Relaxed crystal structures

Cs2Nb2O3N2 (C2/m), relaxed in r2SCAN:
{"group": "C2/m", "cell": {"a": 11.76, "b": 3.956, "c": 7.638, "beta": 102.37}, "sites": [["Cs", "4i", 0.3981, 0, 0.6466], ["Nb", "4i", 0.1509, 0, 0.9186], ["N", "4i", 0.3262, 0, 0.0073], ["O", "4i", 0.1192, 0, 0.6761], ["O", "2a", 0, 0, 0]]}

Cs2TaNbO6 (C2/m), relaxed in r2SCAN:
{"group": "C2/m", "cell": {"a": 9.659, "b": 8.608, "c": 8.599, "beta": 95.5}, "sites": [["Cs", "4i", 0.6714, 0, 0.2472], ["Cs", "4h", 0, 0.223, 0.5], ["Ta", "4g", 0, 0.1882, 0], ["Nb", "4i", 0.2623, 0, 0.1857], ["O", "4i", 0.1201, 0, 0.9493], ["O", "4i", 0.3332, 0, 0.3874], ["O", "8j", 0.1206, 0.1638, 0.2004], ["O", "8j", 0.3868, 0.1617, 0.0967]]}

Cs2NbSbO6 (C2/m), relaxed in r2SCAN:
{"group": "C2/m", "cell": {"a": 9.752, "b": 8.624, "c": 8.509, "beta": 96.21}, "sites": [["Cs", "4i", 0.6671, 0, 0.2497], ["Cs", "4h", 0, 0.2202, 0.5], ["Sb", "4g", 0, 0.1827, 0], ["Nb", "4i", 0.2714, 0, 0.1818], ["O", "4i", 0.117, 0, 0.9378], ["O", "4i", 0.3331, 0, 0.3884], ["O", "8j", 0.1253, 0.1644, 0.1967], ["O", "8j", 0.3901, 0.1607, 0.0996]]}

CsRbNb2O6 (C2/m), relaxed in r2SCAN:
{"group": "C2/m", "cell": {"a": 9.681, "b": 8.55, "c": 8.34, "beta": 95.91}, "sites": [["Rb", "4i", 0.6633, 0, 0.2328], ["Cs", "4h", 0, 0.2226, 0.5], ["Nb", "4g", 0, 0.1892, 0], ["Nb", "4i", 0.2627, 0, 0.1933], ["O", "4i", 0.1203, 0, 0.946], ["O", "4i", 0.3291, 0, 0.4032], ["O", "8j", 0.1258, 0.168, 0.2046], ["O", "8j", 0.391, 0.1601, 0.1034]]}

CsTiNbO5 (C2/m), relaxed in r2SCAN:
{"group": "C2/m", "cell": {"a": 20.255, "b": 3.825, "c": 6.482, "beta": 89.58}, "sites": [["Cs", "4i", 0.9417, 0, 0.7271], ["Ti", "4i", 0.2807, 0, 0.8194], ["Nb", "4i", 0.3491, 0, 0.2732], ["O", "4i", 0.3582, 0, 0.9685], ["O", "4i", 0.3173, 0, 0.5678], ["O", "4i", 0.4349, 0, 0.328], ["O", "4i", 0.7595, 0, 0.8548], ["O", "4i", 0.8216, 0, 0.2635]]}

Cs2BiNbO6 (C2/m), relaxed in r2SCAN:
{"group": "C2/m", "cell": {"a": 9.918, "b": 8.94, "c": 8.533, "beta": 97.64}, "sites": [["Cs", "4i", 0.6663, 0, 0.2479], ["Cs", "4h", 0, 0.225, 0.5], ["Bi", "4g", 0, 0.1855, 0], ["Nb", "4i", 0.2735, 0, 0.1873], ["O", "4i", 0.1264, 0, 0.9447], ["O", "4i", 0.3354, 0, 0.3949], ["O", "8j", 0.131, 0.163, 0.2091], ["O", "8j", 0.3892, 0.154, 0.1087]]}

CsNbO3 (P-1), relaxed in r2SCAN:
{"group": "P-1", "cell": {"a": 5.505, "b": 8.172, "c": 9.052, "alpha": 74.95, "beta": 89.47, "gamma": 105.55}, "sites": [["Cs", "2i", 0.69, 0.4432, 0.192], ["Cs", "2i", 0.1385, 0.2586, 0.501], ["Nb", "2i", 0.0773, 0.1288, 0.1148], ["Nb", "2i", 0.4165, 0.8789, 0.1855], ["O", "2i", 0.1462, 0.3486, 0.1331], ["O", "2i", 0.3606, 0.6792, 0.3371], ["O", "2i", 0.2576, 0.0256, 0.2833], ["O", "2i", 0.749, 0.0174, 0.2289], ["O", "2i", 0.426, 0.1608, 0.9886], ["O", "2i", 0.9262, 0.1489, 0.9132]]}

CsRbNb2O6 (P-1), relaxed in r2SCAN:
{"group": "P-1", "cell": {"a": 5.481, "b": 7.854, "c": 9.053, "alpha": 75.7, "beta": 88.43, "gamma": 104.26}, "sites": [["Rb", "2i", 0.6688, 0.4366, 0.1731], ["Cs", "2i", 0.1423, 0.2639, 0.4996], ["Nb", "2i", 0.0713, 0.1362, 0.1134], ["Nb", "2i", 0.416, 0.8768, 0.1858], ["O", "2i", 0.1363, 0.3635, 0.1324], ["O", "2i", 0.3707, 0.6741, 0.3376], ["O", "2i", 0.2507, 0.0307, 0.2823], ["O", "2i", 0.7426, 0.0245, 0.2267], ["O", "2i", 0.4216, 0.168, 0.988], ["O", "2i", 0.9236, 0.1533, 0.9125]]}

CsRbNb2O6 (P-1), relaxed in r2SCAN:
{"group": "P-1", "cell": {"a": 5.513, "b": 8.097, "c": 8.621, "alpha": 73.6, "beta": 89.26, "gamma": 105.9}, "sites": [["Cs", "2i", 0.6884, 0.431, 0.2115], ["Rb", "2i", 0.1417, 0.26, 0.5012], ["Nb", "2i", 0.0795, 0.1305, 0.1171], ["Nb", "2i", 0.4143, 0.8759, 0.1976], ["O", "2i", 0.15, 0.3516, 0.1372], ["O", "2i", 0.3546, 0.6708, 0.3606], ["O", "2i", 0.2538, 0.0217, 0.2979], ["O", "2i", 0.7482, 0.0148, 0.2392], ["O", "2i", 0.4279, 0.1619, 0.9866], ["O", "2i", 0.9298, 0.1539, 0.9056]]}

CsNbNF3 (C2/m), relaxed in r2SCAN:
{"group": "C2/m", "cell": {"a": 17.735, "b": 4.057, "c": 7.312, "beta": 122.32}, "sites": [["Cs", "4i", 0.9038, 0, 0.6774], ["Nb", "4i", 0.3186, 0, 0.0338], ["N", "4i", 0.1974, 0, 0.9868], ["F", "4i", 0.442, 0, 0.0822], ["F", "4i", 0.2838, 0, 0.7276], ["F", "4i", 0.3849, 0, 0.3487]]}
